Ca2Fe2P2CN (Imma)

This crystal was modelled from CaFePN (P4/nmm; itself a constructed crystal) by replacing 50% of the N by C in an ordered pattern.

Structure relaxed by r2SCAN in our DFT code. Relaxed separately: the hybrid HSE06 (our DFT code) and PBEsol (our DFT code).

Computing times, on virtual CPUs of a shared AMD EPYC server
Method | k-points | One run
r2SCAN (our DFT code) | 6×6×6 | 2.8 min on 2 CPUs
r2SCAN (VASP) | 6×6×6 | not given
PBEsol (our DFT code) | 6×6×6 | 2.9 min on 1 CPU
r2SCAN+rVV10 (our DFT code) | 6×6×6 | 95 s on 2 CPUs
HSE06 (our DFT code) | 6×6×6 | 2 min on 16 CPUs
PBEsol+DMFT (w2dynamics) | 8×8×8 | not given
One run is the wall time to compute the 16-atom cell from scratch, at fixed geometry with those k-points, plus any analysis of its bands, orbitals and charges, which differs between methods. DMFT's k-points and times are for primitive cells, which can have fewer atoms, and one run covers its bands and all the iterations of its loop.

r2SCAN tends to overstate a metal's moments. The formation energy's elemental references include diamond-cubic C and orthorhombic P. HSE06 tends to make a metal's bands too wide and its moments too large, so a GGA is often nearer to measurement. The density of states is a broadened average over interpolated bands, and can be 20% or more from the value at the Fermi level itself. The spins were started parallel, and another order may lie lower.

The crystal is orthorhombic (Imma). Its primitive cell in POSCAR format:
Ca2Fe2P2CN
1.0
-3.6149 3.6149 0
-3.6139 -3.6139 0
3.6144 -0.0005 8.5834
N C P Ca Fe
2 2 4 4 4
Direct
0.0749 0.0749 0.6498
0.9251 0.4251 0.3502
0.5706 0.5706 0.6413
0.4294 0.9294 0.3587
0.1699 0.1699 0.8397
0.6683 0.6683 0.8367
0.3317 0.8317 0.1633
0.8301 0.3301 0.1603
0.9306 0.9306 0.3613
0.4265 0.4265 0.353
0.5735 0.0735 0.647
0.0694 0.5694 0.6387
0 0.0004 0
0.5 0.4996 0
0 0.4996 0
0.5 0.0004 0

At 0 K, the machine-learned potential PET-OMat-S finds no imaginary vibration in a supercell of 64 atoms. Its r2SCAN energy of mixing from CaFePN and CaFePC in the P4/nmm structure is −16 meV/atom.

Property | r2SCAN | HSE06 | PBEsol
Formation energy (eV/atom) | −0.668 | −0.491 | −0.706
Spin moment per atom (μB) | 0.36 | 0.41 | 0.08
Volume per atom (Å³) | 14.02 | 14.32 | 13.51
Density of states within 0.4 eV of E_F (states/eV per atom) | 0.26 | 0.22 | 0.58

It has no band gap in r2SCAN. It has none in HSE06 either. r2SCAN-L in the program VASP has no result, as it failed a test of convergence. Dynamical mean-field theory (PBEsol+DMFT in w2dynamics; U = 7.2 eV and J = 0.82 eV on Fe d; a static U of 6 eV on N p and 2 eV on P p) describes the paramagnet at 600 K. Such results depend on U and J, and some true Mott insulators stay metals. The paramagnet is a Fermi liquid. It has a mass enhancement of 1.9 and no large unscreened d moment.